Relaxed structures: amorphous SiO2/HfO2 with an oxide layer of 75% B and 25% Th

Each slab has the added oxide between SiO2 below and HfO2 above. Learned potentials melted, quenched and relaxed it. DFT then relaxed only its middle, for up to 12 steps.

A slab (B6Hf24O109Si24Th2), relaxed in r2SCAN:
165
Lattice="10.5 0 0 0 10.5 0 0 0 29" pbc="T T F"
O 2.996 5.014 5.126
O 5.366 3.873 5.527
O 5.246 6.572 5.466
Si 4.455 5.193 5.828
O 0.257 4.085 6.09
O 7.318 8.254 6.061
Si 1.819 4.564 6.193
O 7.016 1.911 6.265
O 10.146 8.079 6.415
O 3.101 0.407 6.647
Si 5.887 7.631 6.551
O 2.465 3.141 6.714
Si 5.922 2.995 6.786
O 4.772 8.794 6.804
O 1.563 6.036 6.857
Si 8.675 8.676 6.899
O 8.685 10.321 6.947
O 2.119 8.527 7.233
Si 8.118 1.306 7.299
Si 0.922 7.451 7.296
Si 3.167 1.871 7.395
O 9.255 2.443 7.41
Si 3.418 9.474 7.38
O 4.739 2.2 7.543
Si 10.026 3.853 7.543
O 4.248 5.209 7.486
O 6.521 4.073 7.877
O 9.201 5.213 7.944
O 6.17 6.789 7.924
O 8.483 7.932 8.324
Si 5.619 5.339 8.397
O 7.323 1.287 8.714
O 0.644 3.569 8.697
O 2.486 1.594 8.85
Si 9.276 6.598 8.843
O 0.328 7.123 8.789
O 3.622 9.763 8.982
O 9.853 1.313 9.683
Si 3.165 0.503 9.94
Si 0.583 2.398 9.862
Si 8.303 0.77 10.014
O 5.659 5.196 9.977
O 8.144 9.661 10.172
O 8.555 6.727 10.316
O 4.293 1.371 10.698
Si 8.049 8.208 10.967
O 2.116 10.351 10.955
O 1.291 2.608 11.185
O 7.937 1.44 11.424
O 6.448 8.079 11.407
Si 5.192 5.152 11.525
O 4.153 3.927 11.649
B 5.058 7.862 11.575
O 4.076 8.825 11.571
O 4.538 6.604 11.749
O 1.143 8.146 11.805
Si 4.356 2.352 11.995
Si 2.47 9.123 11.975
O 9.232 8.401 12.078
B 10.481 8.052 12.537
O 5.834 2.238 12.636
O 6.338 4.997 12.673
Si 7.353 1.771 12.889
O 3.311 1.878 13.127
O 2.493 9.531 13.501
O 8.22 2.826 13.734
O 8.105 6.524 13.767
O 7.283 0.462 13.903
O 0.044 7.609 13.855
Si 6.722 5.746 14.064
O 5.48 6.744 14.482
O 3.093 6.994 14.534
Si 3.555 1.576 14.682
Si 9.308 7 14.746
O 4.838 0.612 14.826
B 4.199 6.352 14.857
Si 6.375 0.465 15.249
Hf 2.482 8.733 15.313
O 2.362 0.736 15.373
O 6.979 4.883 15.42
O 3.692 2.974 15.461
O 9.868 5.748 15.624
O 4.18 5.225 15.695
O 8.681 8.172 15.675
B 1.053 0.692 15.786
Th 8.511 3.188 15.896
B 3.236 4.186 15.879
O 0.681 9.875 15.989
O 0.351 1.826 16.055
O 6.799 9.604 16.113
O 6.649 1.716 16.25
O 4.07 9.083 16.3
O 2.036 4.419 16.442
B 8.124 9.141 16.451
O 1.49 7.594 16.83
Hf 0.696 5.75 17.249
O 8.83 9.675 17.469
Th 5.888 5.634 17.635
O 8.928 1.696 17.772
O 7.217 3.713 17.756
O 9.986 4.107 17.834
Hf 0.317 8.974 17.896
Hf 5.276 9.146 17.901
O 4.19 0.574 17.991
O 4.582 3.749 17.998
O 4.327 7.258 17.961
Hf 0.379 2.234 18.131
O 9.877 7.141 18.099
O 6.9 7.773 18.193
O 1.039 0.362 18.396
Hf 5.802 2.027 18.373
O 6.588 0.083 18.709
O 2.013 5.576 18.952
Hf 8.41 0.51 19.342
O 2.035 2.424 19.259
O 1.86 8.833 19.316
Hf 2.888 0.371 19.449
Hf 8.466 3.893 19.46
Hf 3.297 3.954 19.514
O 7.231 5.551 19.464
Hf 8.461 7.209 19.495
Hf 3.108 7.265 19.502
O 7.208 2.236 19.808
O 4.351 9.141 19.837
O 9.458 9.168 19.855
O 4.447 2.138 19.995
O 9.833 2.186 19.965
O 4.43 5.631 19.995
O 9.639 5.569 20.051
O 3.248 0.399 21.601
O 8.499 0.399 21.591
O 3.249 3.877 21.6
O 8.5 3.876 21.592
O 3.262 7.387 21.596
O 8.513 7.387 21.587
O 0.529 0.389 21.797
O 5.777 0.389 21.796
O 0.53 3.882 21.798
O 5.778 3.882 21.796
O 0.54 7.386 21.788
O 5.788 7.387 21.784
Hf 4.661 2.136 22.087
Hf 9.913 2.135 22.081
Hf 4.673 5.635 22.078
Hf 9.926 5.634 22.074
Hf 4.673 9.137 22.08
Hf 9.925 9.136 22.072
Hf 2.003 0.387 23.188
Hf 7.256 0.388 23.18
Hf 2.005 3.882 23.187
Hf 7.256 3.882 23.18
Hf 2.011 7.384 23.181
Hf 7.263 7.385 23.172
O 8.558 5.634 23.543
O 8.558 9.139 23.541
O 0.855 2.135 23.61
O 3.299 2.138 23.569
O 6.108 2.137 23.609
O 8.55 2.137 23.56
O 0.866 5.638 23.605
O 3.307 5.635 23.551
O 6.118 5.64 23.601
O 0.865 9.132 23.604
O 3.307 9.138 23.552
O 6.119 9.133 23.602

A slab (B6Hf24O109Si24Th2), relaxed in r2SCAN:
165
Lattice="10.5 0 0 0 10.5 0 0 0 29" pbc="T T F"
O 10.183 8.895 5.211
O 0.717 1.18 5.434
O 9.416 6.224 5.482
O 10.373 3.712 5.559
O 7.665 4.291 5.831
O 4.187 0.811 5.928
Si 0.645 10.102 5.906
O 5.076 3.48 5.974
Si 9.2 7.764 5.977
O 7.568 8.087 6.03
O 2.51 2.918 6.11
Si 9.216 4.729 6.135
O 2.205 9.547 6.061
Si 0.905 2.618 6.236
O 4.89 8.663 6.384
Si 3.995 2.358 6.503
O 5.842 6.102 6.541
Si 6.223 4.49 6.579
Si 3.746 9.859 6.602
Si 6.169 7.696 6.839
O 10.27 10.38 7.239
O 9.73 7.758 7.511
O 9.373 4.705 7.766
O 0.59 2.769 7.856
O 4.166 2.169 8.123
O 6.368 3.982 8.107
O 3.679 10.112 8.222
Si 9.988 9.17 8.253
O 6.127 0.39 8.404
O 6.428 7.874 8.463
Si 10.389 3.931 8.778
Si 4.596 0.791 8.885
O 0.977 9.071 8.873
O 8.571 9.499 8.93
Si 7.491 0.144 9.437
O 0.929 5.006 9.382
O 7.913 1.692 9.612
Si 6.032 4.42 9.623
O 5.355 5.896 9.729
Si 5.915 7.404 9.921
O 9.792 3.26 10.127
O 4.425 0.602 10.444
O 4.997 3.469 10.419
O 7.424 4.229 10.41
Si 1.151 8.654 10.457
Si 8.306 2.894 10.631
O 4.822 8.429 10.59
O 1.558 7.114 10.694
Si 1.437 5.495 10.843
O 7.2 7.275 10.875
O 2.39 9.502 11.038
O 7.572 10.112 11.023
O 2.82 4.698 11.11
O 10.223 9.062 11.16
Si 3.98 9.699 11.158
Si 4.064 3.87 11.682
Si 8.867 9.592 11.929
O 0.546 5.203 12.147
O 8.154 2.471 12.191
O 3.77 2.447 12.384
Si 7.495 7.052 12.453
O 8.325 5.72 12.741
O 4.244 10.171 12.685
O 4.77 4.843 12.765
O 9.357 0.298 12.897
O 8.341 8.386 12.883
Si 3.869 1.132 13.304
O 6.071 7.05 13.251
Si 8.836 1.722 13.487
O 2.32 1.032 13.859
Si 5.097 5.931 13.9
Th 9.992 5.047 14.021
O 9.935 2.735 14.079
O 4.846 1.291 14.556
O 3.855 6.658 14.634
O 7.884 1.384 14.804
O 6.037 5.124 15.038
B 2.072 1.459 15.087
O 0.366 7.189 15.095
O 8.099 6.349 15.243
O 1.64 5.016 15.296
B 7.398 5.169 15.283
B 2.432 3.907 15.376
O 3.744 3.88 15.413
O 1.684 2.709 15.511
O 8.152 4.088 15.553
B 10.419 8.351 15.646
O 0.801 9.425 15.577
O 6.314 9.077 15.664
Hf 6.192 0.547 15.774
Hf 2.361 6.829 15.961
B 1.986 9.766 16.101
O 2.197 0.642 16.186
O 9.249 8.597 16.314
Hf 7.387 7.718 16.497
O 2.926 8.922 16.591
Hf 8.57 2.424 16.75
O 6.472 2.518 16.922
O 7.658 0.498 17.322
O 10.063 0.993 17.297
Th 4.983 4.216 17.294
O 10.23 3.65 17.43
O 3.445 6.013 17.41
O 5.138 0.387 17.501
O 6.467 6.114 17.505
Hf 1.19 2.107 17.672
O 1.161 7.167 17.741
O 2.945 3.255 17.983
Hf 9.041 9.866 18.291
O 7.803 8.179 18.45
Hf 3.957 9.645 18.505
B 1.208 8.235 18.581
O 2.449 0.677 18.731
O 8.259 2.739 18.826
O 0.291 9.166 18.812
Hf 6.573 1.388 19.006
O 5.089 8.145 19.064
O 5.197 2.873 19.266
Hf 2.857 6.348 19.343
O 2.417 8.337 19.288
Hf 9.852 4.011 19.394
Hf 6.566 6.781 19.41
O 0.925 2.657 19.565
Hf 3.356 2.178 19.654
O 8.069 0.132 19.84
O 8.276 5.381 19.847
O 4.737 5.551 19.783
O 4.734 0.408 19.932
O 1.238 5.31 19.855
O 2.987 1.469 21.524
O 6.486 1.467 21.525
O 9.993 1.471 21.526
O 2.985 6.719 21.523
O 6.49 6.715 21.52
O 9.997 6.721 21.524
O 2.983 4.191 21.721
O 6.486 4.189 21.718
O 9.987 4.192 21.717
O 2.988 9.442 21.724
O 6.487 9.439 21.718
O 9.989 9.442 21.723
Hf 1.238 0.057 22.01
Hf 4.736 0.055 22.009
Hf 8.236 0.054 22.01
Hf 1.236 5.308 22.007
Hf 4.734 5.304 22.003
Hf 8.235 5.304 22.005
Hf 2.983 2.719 23.11
Hf 6.484 2.717 23.109
Hf 9.986 2.721 23.11
Hf 2.987 7.968 23.11
Hf 6.487 7.965 23.107
Hf 9.99 7.97 23.111
O 1.237 1.427 23.483
O 4.735 1.422 23.483
O 8.232 1.422 23.481
O 1.233 3.869 23.536
O 4.735 3.863 23.531
O 8.235 3.865 23.532
O 1.237 6.675 23.483
O 4.738 6.67 23.476
O 8.238 6.672 23.476
O 1.239 9.117 23.54
O 4.739 9.112 23.534
O 8.235 9.114 23.535

A slab (B6Hf24O109Si24Th2), relaxed in r2SCAN:
165
Lattice="10.5 0 0 0 10.5 0 0 0 29" pbc="T T F"
O 1.71 0.561 5.258
O 2.025 3.406 5.386
O 2.77 6.049 5.648
O 9.518 6.581 5.638
O 8.828 3.955 5.697
O 10.242 9.147 5.732
O 4.935 7.755 5.761
O 2.35 8.626 5.766
Si 1.447 2 5.979
O 10.325 1.927 6.102
Si 1.227 9.735 6.102
O 7.623 1.511 6.207
Si 3.375 7.465 6.217
O 7.717 8.217 6.313
Si 2.111 4.739 6.362
Si 9.323 7.994 6.42
Si 8.882 2.516 6.474
Si 9.522 5.212 6.481
Si 6.15 8.318 6.733
O 5.924 9.937 6.825
O 0.576 4.932 6.861
Si 6.875 0.625 7.373
O 2.175 1.933 7.437
O 3.033 4.495 7.658
O 1.116 10.161 7.691
O 8.635 5.38 7.848
O 3.365 7.484 7.842
O 9.944 7.774 7.927
O 8.842 2.826 8.072
O 5.944 7.46 8.113
O 8.086 10.448 8.218
O 5.98 1.523 8.365
Si 1.67 0.915 8.589
Si 8.258 4.146 8.824
Si 4.543 7.228 8.931
O 6.67 3.954 9.047
Si 3.387 4.424 9.224
Si 5.805 2.659 9.496
O 4.277 3.117 9.538
Si 10.276 8.028 9.479
O 2.795 0.319 9.579
O 0.766 1.87 9.588
O 4.244 5.764 9.58
O 9.926 9.576 9.823
Si 8.499 10.292 9.759
O 2.062 4.173 10.135
O 1.288 7.815 10.06
O 4.592 8.324 10.098
O 8.9 4.272 10.273
O 9.325 7.102 10.428
O 7.389 9.374 10.517
O 8.601 1.196 10.557
Si 1.336 2.861 10.782
O 6.221 2.12 10.977
Si 2.669 0.383 11.208
O 2.349 1.907 11.645
Si 1.583 8.234 11.638
Si 7.571 1.629 11.739
Si 4.392 8.705 11.652
O 1.502 9.864 11.715
O 0.228 3.408 11.821
Si 9.246 4.051 11.825
O 4.06 10.297 11.784
Si 9.408 7.058 12.056
O 3.089 7.829 12.108
Si 7.22 9.207 12.129
O 5.789 8.516 12.448
O 8.239 2.922 12.509
O 9.117 5.521 12.521
O 0.41 7.521 12.505
O 7.328 0.282 12.658
O 8.362 8.166 12.668
O 2.408 9.533 14.571
O 9.657 0.63 14.911
B 3.405 10.348 15.02
O 10.14 4.324 15.085
B 9.129 9.896 15.132
O 4.698 9.977 15.124
O 10.075 8.903 15.406
O 7.832 9.589 15.379
O 2.881 1.033 15.559
O 1.922 4.121 15.635
B 0.754 4.853 15.702
Hf 1.054 10.381 15.751
O 6.626 1.673 16.046
O 7.26 6.173 15.981
Th 8.95 2.817 16.087
O 6.62 3.94 16.067
B 5.866 2.791 16.343
Hf 6.149 10.197 16.374
O 0.612 5.988 16.492
B 6.544 5.244 16.62
O 0.618 1.76 16.671
Hf 2.595 2.733 16.857
O 4.63 2.825 16.852
Th 8.684 7.586 16.869
O 6.672 8.603 17.564
O 1.582 9.871 17.62
O 9.149 4.365 17.768
O 5.886 5.416 17.794
O 5.42 0.234 18.132
O 8.877 1.844 18.123
O 2.993 6.76 18.19
O 2.128 4.176 18.251
O 9.463 9.609 18.316
Hf 1.13 6.075 18.484
Hf 0.119 0.944 18.563
O 2.251 1.627 18.714
O 9.716 6.924 18.656
O 6.833 2.966 19.191
B 3.778 6.902 19.261
Hf 8.866 3.568 19.475
Hf 6.16 9.067 19.51
Hf 2.435 9.513 19.458
Hf 5.763 4.66 19.592
O 4.201 8.2 19.555
Hf 5.498 1.535 19.68
O 1.23 7.92 19.67
O 0.147 2.551 19.832
O 4.264 3.178 19.963
Hf 2.075 3.264 20.014
O 7.732 8.122 20.003
Hf 9.704 8.498 19.962
O 4.129 5.836 20.085
O 7.068 0.262 20.18
O 0.728 5.023 20.189
O 7.608 5.108 20.224
O 0.629 10.308 20.22
O 4.045 0.139 20.26
O 2.3 1.644 21.834
O 9.294 1.648 21.828
O 5.8 1.651 21.839
O 2.309 6.892 21.829
O 5.815 6.899 21.833
O 9.299 6.894 21.824
O 2.305 4.365 22.029
O 5.804 4.371 22.036
O 9.304 4.365 22.025
O 2.307 9.617 22.021
O 5.805 9.621 22.028
O 9.302 9.62 22.018
Hf 0.553 0.232 22.307
Hf 4.055 0.235 22.319
Hf 7.553 0.239 22.313
Hf 0.554 5.478 22.311
Hf 4.055 5.483 22.318
Hf 7.557 5.487 22.315
Hf 2.301 2.894 23.421
Hf 5.802 2.901 23.425
Hf 9.3 2.895 23.417
Hf 2.306 8.146 23.412
Hf 5.81 8.149 23.417
Hf 9.305 8.148 23.407
O 0.545 1.598 23.782
O 4.048 1.601 23.795
O 7.553 1.606 23.791
O 0.552 4.042 23.845
O 4.049 4.044 23.849
O 7.554 4.049 23.846
O 0.554 6.851 23.777
O 4.06 6.851 23.788
O 7.565 6.855 23.79
O 0.556 9.292 23.832
O 4.055 9.292 23.841
O 7.558 9.299 23.839

A slab (B6Hf24O109Si24Th2), relaxed in r2SCAN:
165
Lattice="10.5 0 0 0 10.5 0 0 0 29" pbc="T T F"
O 8.546 9.016 5.114
O 9.991 1.163 5.311
O 8.214 6.169 5.344
O 1.482 3.083 5.74
O 9.409 3.753 5.757
O 6.736 4.058 5.94
Si 7.879 7.685 5.878
Si 9.007 10.452 5.866
O 2.165 5.665 6.023
O 6.249 7.796 6.033
O 7.59 0.715 6.083
Si 10.462 2.546 6.101
Si 8.198 4.75 6.187
O 3.49 7.952 6.327
O 4.088 3.887 6.36
Si 2.477 4.132 6.508
O 5.176 10.099 6.549
Si 4.969 8.501 6.771
Si 2.273 7.023 6.921
Si 5.566 3.624 6.989
O 0.841 7.789 6.971
Si 6.334 0.602 7.101
O 9.816 9.944 7.191
O 5.664 2.043 7.301
O 8.616 7.689 7.316
O 10.492 2.224 7.683
Si 10.016 8.405 7.692
O 8.33 4.993 7.804
O 2.137 4.033 8.093
O 5.89 4.426 8.387
O 2.608 6.528 8.446
O 4.992 8.235 8.36
O 6.987 0.029 8.466
Si 7.31 4.896 9.068
Si 10.421 1.739 9.217
Si 2.491 5.123 9.238
O 10.011 8.223 9.274
O 0.831 0.423 9.479
O 8.864 1.45 9.537
O 2.47 8.929 9.502
Si 4.029 8.406 9.641
Si 7.606 0.524 9.914
O 7.07 6.266 9.913
O 8.039 3.916 10.138
O 3.694 4.482 10.122
O 0.491 2.828 10.248
O 1.251 5.32 10.241
O 4.085 7.051 10.52
Si 1.526 9.868 10.481
O 4.747 9.529 10.581
Si 9.454 8.626 10.728
O 8.287 9.784 10.746
O 6.58 1.245 10.983
Si 0.867 4.067 11.202
O 0.336 9.159 11.38
Si 7.386 6.574 11.494
O 8.765 7.432 11.552
O 2.544 10.457 11.577
Si 8.539 4.024 11.704
Si 3.712 4.184 11.725
O 4.779 2.987 11.974
O 10.055 4.553 11.97
Si 3.953 9.799 11.991
O 2.184 3.76 12.126
Si 4.539 7.031 12.084
O 6.137 7.324 12.175
Si 5.665 1.68 12.284
O 7.588 5.193 12.311
O 8.479 2.603 12.387
O 4.148 5.526 12.555
O 3.809 8.344 12.732
O 4.819 0.394 12.755
O 0.565 1.075 12.963
Th 9.001 0.886 13.648
O 6.457 1.897 13.719
B 1.258 1.162 14.123
O 2.488 0.717 14.417
O 9.152 9.633 14.883
B 6.301 1.526 15.06
O 0.386 1.706 15.163
O 4.726 9.259 15.232
O 5.449 6.989 15.32
O 7.403 0.997 15.623
B 5.577 8.288 15.639
O 5.046 1.665 15.691
Hf 3.524 0.047 16.051
B 4.141 2.704 16.198
O 4.42 3.983 16.184
O 7.802 4.845 16.483
O 6.581 8.666 16.568
O 3.006 2.07 16.703
Hf 8.376 9.702 16.678
O 1.64 10.122 16.724
Hf 0.894 1.542 17.089
Th 5.751 5.653 17.061
B 7.925 3.857 17.372
O 9.751 0.468 17.717
O 9.472 8.278 17.738
O 6.686 3.314 17.82
O 4.239 10.229 18.014
O 9.036 3.453 18.055
O 4.588 7.29 18.305
O 1.816 7.468 18.341
Hf 0.789 9.104 18.394
O 7.323 10.389 18.383
O 1.279 2.995 18.677
O 7.15 7.098 18.684
Hf 5.992 8.815 18.773
O 1.491 0.614 18.933
O 4.618 4.606 19.129
B 1.018 1.835 19.631
Hf 6.106 3.279 19.678
Hf 3.19 7.337 19.743
Hf 8.826 7.439 19.672
Hf 8.688 0.287 19.842
Hf 2.994 3.723 19.811
Hf 3.509 0.189 19.862
O 4.479 2.065 19.871
O 9.881 5.747 19.873
Hf 9.272 3.921 19.989
O 9.973 9.186 20.001
O 10.184 1.878 20.116
O 7.387 4.778 20.225
O 4.656 9.036 20.25
O 2.143 9.054 20.283
O 7.495 1.959 20.391
O 2.334 5.494 20.375
O 7.443 8.992 20.408
O 2.112 1.966 20.547
O 3.392 0.188 22.03
O 8.644 0.19 22.038
O 3.39 3.692 22.031
O 8.64 3.693 22.038
O 3.392 7.19 22.03
O 8.643 7.189 22.037
O 0.864 0.195 22.229
O 6.116 0.197 22.229
O 0.862 3.695 22.227
O 6.115 3.696 22.23
O 0.865 7.194 22.228
O 6.117 7.196 22.231
Hf 1.978 1.946 22.514
Hf 7.23 1.946 22.521
Hf 1.979 5.445 22.515
Hf 7.231 5.446 22.523
Hf 1.98 8.945 22.515
Hf 7.231 8.946 22.522
Hf 4.643 0.194 23.615
Hf 9.896 0.194 23.622
Hf 4.643 3.695 23.615
Hf 9.896 3.694 23.62
Hf 4.643 7.195 23.616
Hf 9.895 7.194 23.62
O 0.541 1.946 24.042
O 3.348 1.943 23.985
O 5.789 1.945 24.043
O 8.6 1.946 23.994
O 0.543 5.444 24.041
O 3.35 5.446 23.986
O 5.79 5.444 24.043
O 8.601 5.446 23.997
O 0.542 8.946 24.041
O 3.35 8.943 23.988
O 5.79 8.947 24.042
O 8.602 8.942 23.995

A slab (B6Hf24O109Si24Th2), relaxed in r2SCAN:
165
Lattice="10.5 0 0 0 10.5 0 0 0 29" pbc="T T F"
O 1.194 2.421 5.199
O 9.444 0.815 5.558
O 3.773 2.955 5.624
O 1.853 4.984 5.581
O 1.628 7.661 5.676
O 5.391 8.342 5.832
Si 2.246 3.444 5.916
O 3.962 6.274 5.902
O 7.312 9.922 5.857
O 5.031 0.62 5.972
Si 0.433 1.247 6.02
O 1.341 10.381 5.977
O 9.752 8.802 6.147
Si 2.404 6.354 6.271
O 6.418 5.698 6.403
Si 0.856 8.887 6.415
Si 5.823 9.786 6.446
Si 8.786 10.09 6.41
Si 4.861 2.137 6.531
O 6.269 3.005 6.543
Si 5.295 6.881 6.546
Si 6.443 4.4 7.395
O 0.125 1.775 7.524
O 2.088 3.343 7.515
O 2.34 6.485 7.9
O 1.108 8.76 8.012
O 8.699 10.322 8.025
O 4.353 1.982 8.082
O 5.27 7.155 8.148
O 5.719 9.681 8.075
O 5.158 4.375 8.391
O 7.704 4.504 8.426
Si 0.986 2.712 8.504
Si 1.553 7.498 8.914
Si 5.941 8.342 9.003
Si 4.463 3.151 9.231
O 0.121 3.906 9.151
O 0.194 6.69 9.181
O 7.525 8.233 9.247
Si 8.412 9.598 9.439
O 1.53 1.799 9.737
Si 0.072 5.301 9.973
O 3.189 3.748 10.063
Si 7.737 4.767 10.056
O 2.431 7.819 10.213
O 3.094 10.278 10.154
O 5.058 8.443 10.311
O 9.695 9.149 10.308
O 7.544 0.123 10.366
O 5.343 2.485 10.418
O 9.096 5.428 10.585
O 6.49 5.694 10.601
Si 3.561 8.854 10.711
O 7.699 3.35 10.843
Si 2.114 0.849 10.91
O 1.299 5.314 11.01
Si 2.717 4.619 11.379
O 0.854 0.106 11.613
Si 6.371 2.848 11.61
O 3.93 5.696 11.55
Si 10.174 9.543 11.813
Si 5.506 5.627 11.908
Si 7.426 0.101 11.988
O 2.969 1.353 12.177
O 3.809 8.841 12.327
O 6.476 9.397 12.45
O 6.764 1.52 12.463
O 5.786 4.107 12.506
O 0.203 8.204 12.587
O 8.918 10.286 12.566
O 2.328 3.942 12.795
O 5.747 6.938 12.874
Si 5.286 8.504 13.077
B 1.208 8.159 13.548
O 1.796 6.927 13.907
Th 3.273 0.273 14.128
O 1.644 9.311 14.083
O 9.575 4.755 14.236
Hf 0.983 4.185 14.252
O 4.907 9.179 14.485
O 7.233 5.182 14.755
O 3.986 6.304 14.829
B 2.775 6.928 14.942
O 0.894 2.361 15.118
B 8.541 4.872 15.119
O 4.567 1.726 15.352
Hf 5.634 5.666 15.748
O 1.909 4.803 15.766
O 2.51 7.657 16.058
O 2.112 0.664 16.236
O 6.303 7.637 16.233
B 1.309 1.767 16.252
O 4.64 3.951 16.298
B 4.46 2.576 16.354
O 8.754 4.645 16.462
B 6.262 8.749 16.779
O 6.217 9.796 17.53
O 3.894 2.172 17.632
O 1.181 2.273 17.601
O 6.365 5.428 17.693
Th 2.542 4.37 17.81
O 6.554 2.347 17.924
O 9.092 2.265 17.879
O 0.993 6.1 17.922
O 8.905 9.598 17.857
Hf 7.84 3.952 18.046
Hf 2.225 7.755 17.956
O 1.127 9.483 18.08
Hf 2.549 0.492 18.311
Hf 7.953 0.69 18.31
O 3.752 6.388 18.338
O 3.664 9.204 18.345
Hf 5.19 2.433 19.427
Hf 10.445 2.422 19.432
O 9.268 4.293 19.412
Hf 5.356 5.794 19.408
Hf 10.134 9.283 19.424
O 4.116 4.106 19.509
Hf 5.25 9.528 19.505
Hf 10.373 6.011 19.555
O 9.18 7.53 19.572
O 4.061 0.749 19.718
O 9.27 0.687 19.849
O 1.268 4.068 19.849
O 6.056 7.694 19.836
O 6.586 0.567 19.885
O 1.359 0.895 19.883
O 6.617 4.122 19.921
O 1.303 7.654 19.957
O 0.122 2.415 21.575
O 5.372 2.414 21.576
O 0.12 5.917 21.574
O 5.37 5.917 21.575
O 0.121 9.418 21.573
O 5.37 9.415 21.574
O 2.65 2.408 21.771
O 7.899 2.41 21.772
O 2.649 5.907 21.77
O 7.899 5.907 21.773
O 2.649 9.408 21.77
O 7.899 9.408 21.77
Hf 1.536 0.658 22.059
Hf 6.786 0.658 22.058
Hf 1.536 4.158 22.059
Hf 6.787 4.16 22.06
Hf 1.537 7.659 22.057
Hf 6.786 7.658 22.059
Hf 4.122 2.407 23.161
Hf 9.373 2.409 23.16
Hf 4.121 5.908 23.16
Hf 9.373 5.908 23.159
Hf 4.122 9.407 23.159
Hf 9.372 9.408 23.159
O 0.168 0.663 23.532
O 5.418 0.66 23.531
O 0.168 4.164 23.529
O 5.417 4.162 23.532
O 0.168 7.663 23.53
O 5.417 7.663 23.532
O 2.977 0.657 23.585
O 8.227 0.658 23.583
O 2.976 4.157 23.585
O 8.227 4.158 23.587
O 2.977 7.657 23.583
O 8.228 7.658 23.584

A slab (B6Hf24O109Si24Th2), relaxed in r2SCAN:
165
Lattice="10.5 0 0 0 10.5 0 0 0 29" pbc="T T F"
O 4.05 3.231 5.271
O 6.595 4.036 5.343
O 1.349 4.02 5.523
O 7.47 6.649 5.534
O 6.12 1.372 5.68
O 5.039 7.69 5.689
O 3.249 5.728 5.754
Si 5.555 2.891 5.856
O 9.084 4.483 5.942
O 6.96 9.418 5.891
Si 2.902 4.169 6.003
Si 7.578 5.099 6.108
Si 6.583 7.89 6.17
O 8.576 0.774 6.362
Si 0.034 3.964 6.508
Si 3.808 7.034 6.518
Si 7.029 0.372 6.617
O 2.605 8.134 6.627
O 0.008 2.388 6.896
O 0.534 10.145 6.86
Si 9.966 0.881 7.172
O 5.448 2.96 7.462
Si 1.488 8.949 7.513
O 2.979 3.756 7.595
O 6.995 5.216 7.643
O 0.316 5.029 7.699
O 6.71 7.757 7.795
O 4.504 6.445 7.892
O 0.514 7.755 8.069
O 6.599 0.377 8.241
Si 4.164 3.02 8.419
Si 6.077 6.374 8.361
O 2.411 9.719 8.599
O 9.461 0.794 8.702
Si 0.559 6.25 8.71
O 3.743 1.508 8.827
Si 3.406 0.012 9.544
O 1.978 6.242 9.511
O 4.779 9.652 9.534
Si 6.122 0.019 9.71
O 4.718 3.638 9.818
O 9.907 5.863 9.795
O 6.126 6.113 9.918
Si 9.922 1.572 10.151
O 1.057 1.778 10.217
O 7.351 9.658 10.264
O 9.476 3.177 10.499
O 5.688 1.291 10.663
Si 10.044 4.684 10.922
Si 4.749 2.583 11.081
Si 2.208 5.851 11.071
O 2.892 10.319 11.094
O 9.314 0.529 11.276
B 1.873 1.902 11.344
O 3.148 2.417 11.338
O 1.16 4.572 11.282
O 3.808 5.827 11.31
Si 5.374 6.271 11.324
Si 8.371 9.709 11.491
O 9.167 8.257 11.578
O 5.776 7.783 11.765
O 9.241 5.486 12.136
O 1.679 6.928 12.135
O 5.441 3.115 12.427
O 6.123 5.368 12.409
O 1.421 1.322 12.506
Si 9.138 7.026 12.655
Si 2.342 10.474 12.656
O 7.381 9.691 12.803
B 6.157 4.135 12.992
Si 6.514 8.33 13.105
O 1.404 9.236 13.111
Si 1.364 7.683 13.526
O 7.8 7.31 13.612
O 3.507 0.137 13.732
O 10.269 7.3 13.807
O 6.884 4.013 14.114
O 5.405 8.27 14.205
O 2.222 7.207 14.809
B 3.244 0.308 15.14
O 1.785 0.457 15.492
O 3.716 1.77 15.509
O 1.27 3.987 15.628
Hf 8.593 7.712 15.806
Hf 7.558 4.433 15.903
O 9.138 5.73 15.975
Th 4.327 7.691 15.975
O 7.261 9.218 16.027
O 3.772 9.794 15.981
B 4.516 2.542 16.346
O 8.667 2.786 16.301
O 6.538 6.282 16.281
O 10.353 8.483 16.282
O 5.857 2.645 16.403
Hf 1.852 2.342 16.47
Th 1.076 5.851 16.8
B 9.13 1.677 16.872
O 10.427 1.3 17.026
O 3.68 3.229 17.22
Hf 1.249 9.743 17.187
O 3.435 5.899 17.456
O 8.196 0.897 17.669
O 2.415 8.196 17.7
O 8.147 7.796 17.856
Hf 6.926 9.584 17.916
O 2.347 0.863 18.04
O 7.111 4.355 17.962
O 5.418 8.133 18.186
O 1.438 3.831 18.255
O 5.553 0.505 18.441
Hf 6.609 2.431 18.404
Hf 6.698 6.256 18.426
O 0.106 6.564 18.616
O 0.006 9.632 18.905
Hf 3.666 4.452 19.073
B 1.29 2.945 19.286
Hf 3.629 7.602 19.318
Hf 3.802 0.908 19.397
O 4.996 2.819 19.429
Hf 9.411 0.827 19.508
O 5.071 5.891 19.47
Hf 9.44 7.804 19.468
O 0.199 2.295 19.639
O 7.996 9.615 19.768
O 7.909 2.223 19.87
O 2.54 2.679 19.907
O 2.565 6.023 19.927
O 7.98 6.363 19.907
O 3.168 9.541 19.901
O 9.181 7.806 21.546
O 3.937 0.81 21.557
O 9.185 0.811 21.55
O 3.934 4.306 21.558
O 9.183 4.308 21.552
O 3.932 7.804 21.551
O 6.654 0.805 21.747
O 6.653 4.304 21.75
O 1.4 7.807 21.74
O 6.652 7.806 21.74
O 1.407 0.809 21.751
O 1.404 4.307 21.751
Hf 2.521 2.559 22.041
Hf 7.769 2.556 22.035
Hf 2.518 6.059 22.035
Hf 7.768 6.056 22.029
Hf 2.518 9.556 22.033
Hf 7.768 9.556 22.027
Hf 5.182 0.803 23.142
Hf 10.431 0.806 23.138
Hf 5.181 4.305 23.143
Hf 10.429 4.307 23.14
Hf 5.181 7.804 23.135
Hf 10.429 7.806 23.132
O 3.883 2.559 23.521
O 9.132 2.559 23.512
O 3.882 6.059 23.512
O 9.13 6.062 23.508
O 3.884 9.555 23.507
O 9.133 9.557 23.503
O 1.074 2.557 23.565
O 6.326 2.553 23.561
O 1.073 6.059 23.559
O 6.326 6.057 23.557
O 1.075 9.554 23.557
O 6.327 9.552 23.557
